Relaxed crystal structures

Ta2B (I4/mcm), relaxed in r2SCAN:
{"group": "I4/mcm", "cell": {"a": 5.787, "c": 4.865}, "sites": [["Ta", "8h", 0.1667, 0.6667, 0], ["B", "4a", 0, 0, 0.25]]}

Ta2B (Fddd), relaxed in r2SCAN:
{"group": "Fddd", "origin": 2, "cell": {"a": 4.769, "b": 8.364, "c": 16.355}, "sites": [["Ta", "16g", 0.125, 0.125, 0.041], ["Ta", "16f", 0.125, 0.4578, 0.125], ["B", "16g", 0.125, 0.125, 0.5001]]}

Ta2B (I4/m), relaxed in r2SCAN:
{"group": "I4/m", "cell": {"a": 5.784, "c": 4.868}, "sites": [["Ta", "8h", 0.1738, 0.6595, 0], ["B", "4e", 0, 0, 0.2058]]}

Ta16B15 (C2), relaxed in r2SCAN:
{"group": "C2", "cell": {"a": 4.537, "b": 17.442, "c": 9.072, "beta": 90.59}, "sites": [["Ta", "2a", 0, 0.1807, 0], ["Ta", "2b", 0, 0.177, 0.5], ["Ta", "4c", -0.0011, 0.6782, 0.2496], ["Ta", "4c", 0.2476, 0.8243, 0.3745], ["Ta", "4c", 0.2537, 0.8246, 0.8746], ["Ta", "4c", 0.2457, 0.4278, 0.3755], ["Ta", "4c", 0.2574, 0.4293, 0.8758], ["Ta", "2a", 0, 0.5735, 0], ["Ta", "2b", 0, 0.5732, 0.5], ["Ta", "4c", -0.0042, 0.0733, 0.2483], ["B", "2b", 0, 0.0309, 0.5], ["B", "4c", -0.0074, 0.5308, 0.2467], ["B", "4c", 0.2451, 0.9707, 0.3756], ["B", "4c", 0.2632, 0.9695, 0.8699], ["B", "4c", 0.2471, 0.281, 0.3749], ["B", "4c", 0.2543, 0.282, 0.8754], ["B", "2a", 0, 0.7218, 0], ["B", "2b", 0, 0.7208, 0.5], ["B", "4c", -0.0011, 0.2214, 0.2504]]}

Ta9B8 (I-4m2), relaxed in r2SCAN:
{"group": "I-4m2", "cell": {"a": 3.218, "c": 38.266}, "sites": [["Ta", "2a", 0, 0, 0], ["Ta", "4e", 0, 0, 0.5456], ["Ta", "4f", 0, 0.5, 0.6126], ["Ta", "4f", 0, 0.5, 0.1599], ["Ta", "4e", 0, 0, 0.7264], ["B", "4e", 0, 0, 0.0659], ["B", "4f", 0, 0.5, 0.0933], ["B", "4f", 0, 0.5, 0.6794], ["B", "4e", 0, 0, 0.2069]]}

Ta16B15 (Cmm2), relaxed in r2SCAN:
{"group": "Cmm2", "cell": {"a": 6.506, "b": 12.646, "c": 8.719}, "sites": [["Ta", "2a", 0, 0, 0.141], ["Ta", "2b", 0, 0.5, 0.1463], ["Ta", "4e", 0, 0.2507, 0.1483], ["Ta", "4e", 0, 0.1254, 0.8555], ["Ta", "4e", 0, 0.3754, 0.8543], ["Ta", "4d", 0.2463, 0, 0.6442], ["Ta", "4c", 0.25, 0.25, 0.6471], ["Ta", "8f", 0.2483, 0.1247, 0.3573], ["B", "2b", 0, 0.5, 0.4418], ["B", "4e", 0, 0.2502, 0.4418], ["B", "4e", 0, 0.1284, 0.5632], ["B", "4e", 0, 0.3757, 0.5611], ["B", "4d", 0.2503, 0, 0.9395], ["B", "4c", 0.25, 0.25, 0.9417], ["B", "8f", 0.25, 0.1251, 0.0601]]}

Ta16B15 (Cmcm), relaxed in r2SCAN:
{"group": "Cmcm", "cell": {"a": 3.28, "b": 137.139, "c": 3.159}, "sites": [["Ta", "4c", 0, 0.0092, 0.25], ["Ta", "4c", 0, 0.4776, 0.25], ["Ta", "4c", 0, 0.5409, 0.25], ["Ta", "4c", 0, 0.9459, 0.25], ["Ta", "4c", 0, 0.0725, 0.25], ["Ta", "4c", 0, 0.4143, 0.25], ["Ta", "4c", 0, 0.6044, 0.25], ["Ta", "4c", 0, 0.8829, 0.25], ["Ta", "4c", 0, 0.6298, 0.25], ["Ta", "4c", 0, 0.3515, 0.25], ["Ta", "4c", 0, 0.1617, 0.25], ["Ta", "4c", 0, 0.8199, 0.25], ["Ta", "4c", 0, 0.6933, 0.25], ["Ta", "4c", 0, 0.2883, 0.25], ["Ta", "4c", 0, 0.225, 0.25], ["Ta", "4c", 0, 0.7566, 0.25], ["B", "4c", 0, 0.4962, 0.25], ["B", "4c", 0, 0.0278, 0.25], ["B", "4c", 0, 0.9646, 0.25], ["B", "4c", 0, 0.5595, 0.25], ["B", "4c", 0, 0.4329, 0.25], ["B", "4c", 0, 0.0911, 0.25], ["B", "4c", 0, 0.9013, 0.25], ["B", "4c", 0, 0.8645, 0.25], ["B", "4c", 0, 0.143, 0.25], ["B", "4c", 0, 0.3329, 0.25], ["B", "4c", 0, 0.6747, 0.25], ["B", "4c", 0, 0.8013, 0.25], ["B", "4c", 0, 0.2063, 0.25], ["B", "4c", 0, 0.2696, 0.25], ["B", "4c", 0, 0.738, 0.25]]}

Ta16B15 (Imm2), relaxed in r2SCAN:
{"group": "Imm2", "cell": {"a": 3.256, "b": 25.305, "c": 8.709}, "sites": [["Ta", "2a", 0, 0, 0.141], ["Ta", "4d", 0, 0.1244, 0.15], ["Ta", "4d", 0, 0.2493, 0.1499], ["Ta", "4d", 0, 0.3737, 0.149], ["Ta", "2b", 0, 0.5, 0.1384], ["Ta", "4d", 0, 0.0625, 0.854], ["Ta", "4d", 0, 0.1877, 0.8591], ["Ta", "4d", 0, 0.3128, 0.8596], ["Ta", "4d", 0, 0.4383, 0.8602], ["B", "4d", 0, 0.1243, 0.4444], ["B", "4d", 0, 0.2502, 0.4455], ["B", "4d", 0, 0.3754, 0.4433], ["B", "2b", 0, 0.5, 0.4372], ["B", "4d", 0, 0.0656, 0.5672], ["B", "4d", 0, 0.1888, 0.5636], ["B", "4d", 0, 0.3133, 0.564], ["B", "4d", 0, 0.4378, 0.5594]]}
